Relaxed structures: I41/amd ScPO4(110) on P21/c ZrO2(110)

3 cells of ScPO4(110) on 2 of ZrO2(110), with [1-11] along [001]; the film is strained by −1.3% and −2.8% in the plane and +2.7% along its normal. The learned potential PET-MAD placed the film on the substrate, for up to three pairs of terminations. DFT then relaxed up to 6 Å on each side of the interface, with the rest of the substrate held and the rest of the film rigid, and the same atoms of each slab alone.

The interface (176 O, 24 P, 24 Sc and 40 Zr atoms), relaxed in r2SCAN+rVV10:
264
Lattice="5.3182 0 0 -1.6613 14.559 0 0 0 50.4" pbc="T T F"
O 2.781 4.173 6.808
O 1.95 11.453 6.808
O 0.261 4.269 6.863
O 3.083 7.166 6.938
O -0.569 11.549 6.863
O 2.252 14.445 6.938
O 1.305 0.494 7.144
O 0.474 7.774 7.144
Zr 1.434 2.585 7.181
Zr 0.604 9.865 7.181
Zr 1.537 5.926 7.308
Zr 0.707 13.206 7.308
O -0.242 2.266 8.303
O -1.073 9.546 8.303
Zr 4.104 4.085 8.435
Zr 3.273 11.365 8.435
Zr 4.939 0.221 8.589
Zr 4.108 7.501 8.589
O 2.435 2.708 8.832
O 1.604 9.987 8.832
O 0.057 5.817 8.899
O -0.774 13.097 8.899
O 2.694 5.721 9.014
O 1.864 13.001 9.014
O 1.086 0.74 10.443
O 3.739 0.65 10.362
O 2.908 7.93 10.362
O 0.255 8.019 10.443
O 4.097 3.644 10.533
O 3.266 10.924 10.533
Zr 1.443 6.253 10.674
Zr 0.613 13.533 10.674
Zr 2.371 2.401 10.877
Zr 1.54 9.68 10.877
O 1.438 4.216 11.117
O 0.607 11.496 11.117
O -0.305 5.966 11.846
O -1.136 13.246 11.846
Zr 4.959 0.512 12.154
Zr 4.128 7.791 12.154
Zr -0.304 3.964 12.347
Zr -1.135 11.244 12.347
O 2.354 6.591 12.454
O 1.523 13.871 12.454
O 0.927 2.185 12.562
O 3.587 2.24 12.615
O 0.097 9.465 12.562
O 2.756 9.519 12.615
O 3.727 4.419 14.008
O 2.897 11.699 14.008
O 1.068 4.474 14.061
O 0.238 11.753 14.061
O 4.96 0.068 14.17
O 4.129 7.347 14.17
Zr 2.3 2.695 14.276
Zr 1.469 9.974 14.276
Zr 2.355 6.147 14.469
Zr 1.524 13.427 14.469
O 2.301 0.693 14.777
O 1.47 7.972 14.777
O 0.525 2.43 15.484
O -0.305 9.709 15.484
Zr -0.359 4.255 15.793
Zr -1.19 11.535 15.793
Zr 0.526 0.428 15.985
Zr -0.304 7.708 15.985
O 3.184 3.055 16.092
O 2.354 10.335 16.092
O 0.927 5.928 16.2
O 0.097 13.208 16.2
O 3.587 5.983 16.253
O 2.756 13.263 16.253
O 4.558 0.883 17.646
O 3.727 8.162 17.646
O 1.899 0.938 17.7
O 1.068 8.217 17.7
O -0.358 3.811 17.808
O -1.189 11.09 17.808
Zr 2.3 6.438 17.914
Zr 1.469 13.717 17.914
Zr 3.185 2.611 18.107
Zr 2.355 9.89 18.107
O 2.301 4.436 18.416
O 1.47 11.716 18.416
O -0.322 13.438 19.104
O 0.59 6.194 19.186
Zr 0.431 0.689 19.448
Zr -0.33 8.047 19.381
Zr 0.522 4.157 19.598
Zr -0.292 11.447 19.625
O 3.303 6.727 19.657
O 1.748 2.409 19.843
O 0.941 9.676 19.819
O 2.316 14.069 19.778
O 4.391 2.377 19.879
O 3.586 9.733 19.88
O 4.473 4.511 21.144
O 3.744 11.937 21.292
O -0.461 7.812 21.397
O 1.09 11.87 21.422
O 0.489 0.175 21.456
O 1.845 4.779 21.484
Zr 3.063 2.864 21.57
Zr 3.357 6.301 21.609
Zr 2.39 10.11 21.651
Zr 2.357 13.593 21.869
O 2.192 7.91 22.042
O 3.172 0.918 22.143
O 1.206 2.506 22.552
Zr 0.36 4.305 23.037
O 0.738 9.878 22.993
Zr -0.373 11.697 23.051
Zr 1.337 0.547 23.229
O -0.621 6.133 23.188
Zr 0.519 7.888 23.183
O 3.487 10.303 23.221
O 3.857 3.439 23.483
O 0.913 13.442 23.496
O 3.66 13.441 23.634
O 1.499 4.72 24.519
O 4.971 1.147 24.753
O 1.948 7.475 24.791
O -0.893 8.023 24.861
O 1.931 1.926 25.152
O -0.026 11.199 25.201
Sc 2.984 3.856 25.29
O 2.476 11.869 25.319
P 3.225 7.254 25.577
Sc 2.748 13.885 25.79
P 0.559 1.794 25.854
O 3.595 5.822 25.925
P 1.184 11.65 26.054
Sc -0.404 9.357 26.307
O -0.001 3.078 26.419
O 0.899 13.02 26.704
O 0.614 0.611 26.844
O 3.216 8.148 26.858
O 1.26 10.464 27.04
O 3.323 0.742 27.397
O 2.948 3.308 27.456
O 0.956 5.511 27.517
O 0.594 8.066 27.531
O 3.912 10.445 27.627
O 3.551 12.959 27.568
P 3.159 1.999 28.256
Sc 4.713 4.357 28.336
P 0.773 6.764 28.344
Sc 0 14.152 28.343
Sc 2.28 9.21 28.431
P 3.764 11.733 28.446
O 1.95 1.639 29.143
O 4.4 2.347 29.107
O -0.495 6.434 29.158
O 1.962 7.175 29.235
O -0.287 12.086 29.214
O 2.586 11.335 29.319
O 0.731 4.02 29.924
O 3.182 4.76 29.893
O 3.737 8.867 29.914
O 0.846 9.637 29.899
O 1.426 13.745 29.892
O -1.452 14.497 29.918
Sc 0.472 1.974 30.747
Sc 3.463 6.827 30.747
Sc 1.137 11.68 30.747
P 1.969 4.401 30.752
P -0.357 9.254 30.752
P 2.634 14.107 30.752
O 4.086 0.813 31.588
O 2.18 3.135 31.585
O 1.76 5.666 31.588
O -0.147 7.988 31.585
O -0.567 10.519 31.588
O 2.845 12.841 31.585
O 1.43 0.812 32.288
O 4.838 3.135 32.294
O 4.422 5.665 32.288
O 2.511 7.988 32.294
O 2.095 10.518 32.288
O 0.185 12.841 32.294
Sc 3.133 1.976 33.131
P 4.627 4.402 33.127
Sc 0.806 6.829 33.131
P 2.3 9.255 33.127
Sc 3.798 11.682 33.131
P -0.026 14.108 33.127
O 3.403 4.037 33.966
O 0.529 4.769 33.97
O 1.077 8.89 33.966
O 3.521 9.622 33.97
O -1.25 13.743 33.966
O 1.195 14.475 33.97
O 4.57 1.608 34.675
O 1.694 2.344 34.674
O 2.243 6.461 34.675
O -0.633 7.197 34.674
O -0.083 11.314 34.675
O 2.359 12.05 34.674
P 0.473 1.974 35.516
Sc 1.967 4.401 35.511
P 3.465 6.827 35.516
Sc -0.359 9.254 35.511
P 1.139 11.681 35.516
Sc 2.633 14.107 35.511
O 0.684 0.708 36.35
O 0.264 3.239 36.353
O 3.675 5.561 36.35
O 3.255 8.092 36.353
O 1.349 10.414 36.35
O 0.929 12.945 36.353
O 3.342 0.709 37.059
O 2.926 3.239 37.053
O 1.015 5.562 37.059
O 0.599 8.092 37.053
O 4.007 10.415 37.059
O 3.591 12.945 37.053
P 3.131 1.975 37.892
Sc 4.628 4.402 37.896
P 0.804 6.828 37.892
Sc 2.302 9.255 37.896
P 3.796 11.681 37.892
Sc -0.025 14.108 37.896
O 1.915 1.595 38.739
O 4.344 2.357 38.743
O -0.412 6.448 38.739
O 2.018 7.21 38.743
O 2.58 11.301 38.739
O -0.309 12.063 38.743
O 0.753 4.012 39.425
O 3.181 4.793 39.422
O 3.745 8.865 39.425
O 0.854 9.646 39.422
O 1.418 13.718 39.425
O -1.472 14.499 39.422
Sc 0.472 1.974 40.306
P 1.969 4.401 40.258
Sc 3.464 6.828 40.306
P -0.358 9.254 40.258
Sc 1.137 11.681 40.306
P 2.634 14.107 40.258
O 4.056 0.814 41.089
O 2.21 3.135 41.087
O 1.729 5.667 41.089
O -0.116 7.988 41.087
O -0.597 10.52 41.089
O 2.876 12.841 41.087
O 1.323 0.804 41.883
O 4.944 3.144 41.889
O 4.314 5.657 41.883
O 2.618 7.997 41.889
O 1.988 10.51 41.883
O 0.291 12.85 41.889
Sc 3.132 1.974 42.542
Sc 0.806 6.827 42.542
Sc 3.797 11.68 42.542
P 4.627 4.402 42.781
P 2.301 9.255 42.781
P -0.026 14.108 42.781
O 2.805 0.142 43.573
O 3.455 3.814 43.571
O 0.478 4.995 43.573
O 1.128 8.667 43.571
O 3.47 9.848 43.573
O -1.198 13.52 43.571

The strained slab of I41/amd ScPO4(110) alone (96 O, 24 P and 24 Sc atoms), relaxed in r2SCAN+rVV10:
144
Lattice="5.3182 0 0 -1.6613 14.559 0 0 0 32" pbc="T T F"
O 4.632 1.382 6.754
O 1.659 2.559 6.754
O 2.306 6.235 6.754
O -0.668 7.412 6.754
O -0.021 11.088 6.754
O 2.324 12.265 6.754
P 0.487 1.97 7.547
P 3.478 6.823 7.547
P 1.152 11.676 7.547
Sc 1.982 4.396 7.767
Sc -0.344 9.249 7.767
Sc 2.648 14.102 7.767
O 0.803 0.713 8.437
O 0.172 3.226 8.439
O 3.794 5.566 8.437
O 3.163 8.079 8.439
O 1.468 10.419 8.437
O 0.837 12.933 8.439
O 3.381 0.7 9.235
O 2.911 3.24 9.234
O 1.055 5.553 9.235
O 0.584 8.093 9.234
O 4.046 10.406 9.235
O 3.576 12.946 9.234
Sc 4.642 4.397 10.027
Sc 2.315 9.25 10.027
Sc -0.011 14.103 10.027
P 3.145 1.97 10.063
P 0.819 6.823 10.063
P 3.811 11.676 10.063
O 1.928 1.582 10.898
O 4.361 2.359 10.899
O -0.398 6.435 10.898
O 2.035 7.212 10.899
O 2.593 11.288 10.898
O -0.292 12.065 10.899
O 0.766 4.015 11.581
O 3.198 4.779 11.579
O 3.758 8.868 11.581
O 0.871 9.632 11.579
O 1.431 13.721 11.581
O -1.455 14.485 11.579
Sc 0.485 1.97 12.426
P 1.983 4.396 12.43
Sc 3.477 6.823 12.426
P -0.343 9.249 12.43
Sc 1.151 11.676 12.426
P 2.648 14.102 12.43
O 4.1 0.808 13.267
O 2.194 3.13 13.264
O 1.774 5.661 13.267
O -0.133 7.983 13.264
O -0.553 10.514 13.267
O 2.859 12.836 13.264
O 1.444 0.808 13.967
O 4.851 3.13 13.973
O 4.436 5.661 13.967
O 2.525 7.984 13.973
O 2.109 10.514 13.967
O 0.198 12.837 13.973
Sc 3.147 1.971 14.81
P 4.641 4.397 14.806
Sc 0.82 6.824 14.81
P 2.314 9.25 14.806
Sc 3.812 11.677 14.81
P -0.012 14.103 14.806
O 3.417 4.032 15.645
O 0.543 4.764 15.648
O 1.091 8.885 15.645
O 3.535 9.617 15.648
O -1.236 13.738 15.645
O 1.208 14.47 15.648
O 4.584 1.603 16.353
O 1.707 2.339 16.353
O 2.257 6.456 16.353
O -0.619 7.192 16.353
O -0.069 11.309 16.353
O 2.373 12.045 16.353
P 0.487 1.97 17.195
Sc 1.981 4.396 17.19
P 3.479 6.823 17.195
Sc -0.345 9.249 17.19
P 1.152 11.676 17.195
Sc 2.646 14.102 17.19
O 0.698 0.704 18.029
O 0.278 3.235 18.031
O 3.689 5.557 18.029
O 3.269 8.088 18.031
O 1.363 10.41 18.029
O 0.943 12.941 18.031
O 3.356 0.704 18.738
O 2.94 3.234 18.731
O 1.029 5.557 18.738
O 0.613 8.087 18.731
O 4.021 10.41 18.738
O 3.605 12.94 18.731
P 3.145 1.971 19.57
Sc 4.642 4.397 19.575
P 0.818 6.824 19.57
Sc 2.316 9.251 19.575
P 3.81 11.677 19.57
Sc -0.011 14.104 19.575
O 1.929 1.591 20.418
O 4.358 2.353 20.421
O -0.398 6.444 20.418
O 2.032 7.206 20.421
O 2.594 11.297 20.418
O -0.295 12.059 20.421
O 0.767 4.007 21.104
O 3.195 4.789 21.101
O 3.759 8.86 21.104
O 0.868 9.642 21.101
O 1.432 13.713 21.104
O -1.458 14.495 21.101
P 1.983 4.397 21.936
P -0.344 9.25 21.936
P 2.648 14.103 21.936
Sc 0.486 1.97 21.985
Sc 3.478 6.823 21.985
Sc 1.151 11.676 21.985
O 4.07 0.809 22.768
O 2.224 3.13 22.765
O 1.743 5.662 22.768
O -0.102 7.983 22.765
O -0.583 10.515 22.768
O 2.889 12.836 22.765
O 1.336 0.8 23.562
O 4.958 3.139 23.567
O 4.328 5.653 23.562
O 2.632 7.993 23.567
O 2.002 10.506 23.562
O 0.305 12.846 23.567
Sc 3.146 1.969 24.221
Sc 0.819 6.822 24.221
Sc 3.811 11.675 24.221
P 4.641 4.398 24.459
P 2.314 9.251 24.459
P -0.012 14.104 24.459
O 3.469 3.809 25.25
O 1.142 8.662 25.25
O -1.184 13.515 25.25
O 2.819 0.137 25.252
O 0.492 4.99 25.252
O 3.484 9.843 25.252
